Crystal record: Ti2In3 (Fdd2)

The starting structure is a guess, made by putting other elements into a known structure and scaling its cell.

How was it computed?
The geometry is from r2SCAN (VASP, 450 eV cutoff) under symmetry constraints. Single-point runs followed with AM05 (VASP). Values from PBEsol (Quantum ESPRESSO) and the machine-learned potential PET-OMat-S follow a separate relaxation.

Computing times, on virtual CPUs of a shared Intel Xeon server
Method | k-points | One run
r2SCAN (VASP) | 6×6×6 | not given
r2SCAN (GPAW) | 6×6×6 | 8.1 min on 8 CPUs
PBEsol (Quantum ESPRESSO) | 6×6×6 | not given
AM05 (VASP) | 6×6×6 | not given
mBEEF (VASP) | 6×6×6 | not given
PET-OMat-S | n/a | under 1 s on 1 CPU
One run is the wall time to compute the 10-atom cell from scratch, at fixed geometry with those k-points, plus any analysis of its bands, orbitals and charges, which differs between methods.

The density of states is a broadened average over interpolated bands, and can be 20% or more from the value at the Fermi level itself.

Where are the atoms?
{"space_group": "Fdd2 (No. 43)", "abc_angstrom": [10.164, 14.197, 5.559], "angles": [90, 90, 90], "sites": [["Ti", "16b", 0.2101, 0.0498, 0.2436], ["In", "8a", 0, 0, 0.9271], ["In", "16b", 0.1928, 0.144, 0.7149]]}

What does the calculation predict?
Method | Formation energy (eV/atom) | Volume per atom (Å³) | Bulk modulus (GPa) | Density of states at E_F (states/eV per atom)
r2SCAN | −0.136 | 20.05 | n/a | 0.58
PBEsol | −0.116 | 19.38 | n/a | 0.63
PET-OMat-S | −0.047 | 20.52 | 78 | n/a
AM05 | n/a | n/a | n/a | 0.67

It has no band gap in r2SCAN, and the states at the Fermi level are mainly Ti d.

What is known of its stability?
At 0 K, PET-OMat-S finds no imaginary vibration in a supercell of 80 atoms.